Relaxed structures: Fm-3m Ag(110) on F-43m SiGe(110)

2 cells of Ag(110) on 1 of SiGe(110), with [001] along [1-10]; the film is strained by −4.2% and −4.2% in the plane and +5.3% along its normal. The learned potential PET-MAD placed the film on the substrate, for up to three pairs of terminations. DFT then relaxed up to 6 Å on each side of the interface, with the rest of the substrate held and the rest of the film rigid, and the same atoms of each slab alone.

The interface (Ag16Ge12H2Si12), relaxed in r2SCAN+rVV10:
42
Lattice="3.9106 0 0 0 5.5305 0 0 0 50.4" pbc="T T F"
H 0.014 0.519 7.541
H 1.962 3.64 7.512
Si 0.007 1.399 8.749
Ge 1.963 2.748 8.764
Ge 0.007 0.002 10.684
Si 1.961 4.153 10.683
Si 0.003 1.384 12.637
Ge 1.959 2.767 12.639
Ge 0 0 14.592
Si 1.955 4.148 14.592
Si 0 1.383 16.548
Ge 1.955 2.765 16.548
Ge 0 0 18.503
Si 1.955 4.148 18.503
Si 0 1.383 20.458
Ge 1.955 2.765 20.458
Ge 0 0 22.414
Si 1.955 4.148 22.414
Si 0 1.383 24.369
Ge 1.955 2.765 24.369
Ge 3.908 0.008 26.344
Si 1.952 4.156 26.32
Ge 1.95 2.747 28.249
Si 3.905 1.384 28.324
Si 1.947 4.109 30.207
Ge 3.901 5.517 30.264
Ag 1.922 0.033 32.325
Ag 1.922 2.731 32.255
Ag 3.878 1.371 33.795
Ag 3.876 4.137 33.809
Ag 1.921 2.745 35.3
Ag 1.921 5.52 35.339
Ag 3.876 1.373 36.848
Ag 3.877 4.123 36.835
Ag 1.921 2.748 38.359
Ag 1.921 5.513 38.359
Ag 3.874 1.368 39.87
Ag 3.874 4.133 39.87
Ag 1.917 2.747 41.422
Ag 1.917 5.512 41.422
Ag 3.87 1.365 42.877
Ag 3.87 4.13 42.877

The strained slab of Fm-3m Ag(110) alone (Ag16), relaxed in r2SCAN+rVV10:
16
Lattice="3.9106 0 0 0 5.5305 0 0 0 24" pbc="T T F"
Ag 1.914 2.752 6.72
Ag 1.914 5.518 6.72
Ag 3.872 1.369 8.175
Ag 3.872 4.135 8.175
Ag 1.918 2.752 9.726
Ag 1.918 5.518 9.726
Ag 3.874 1.369 11.237
Ag 3.874 4.134 11.237
Ag 1.919 2.751 12.762
Ag 1.919 5.516 12.762
Ag 3.872 1.371 14.273
Ag 3.872 4.136 14.273
Ag 1.916 2.75 15.825
Ag 1.916 5.515 15.825
Ag 3.869 1.367 17.28
Ag 3.869 4.133 17.28
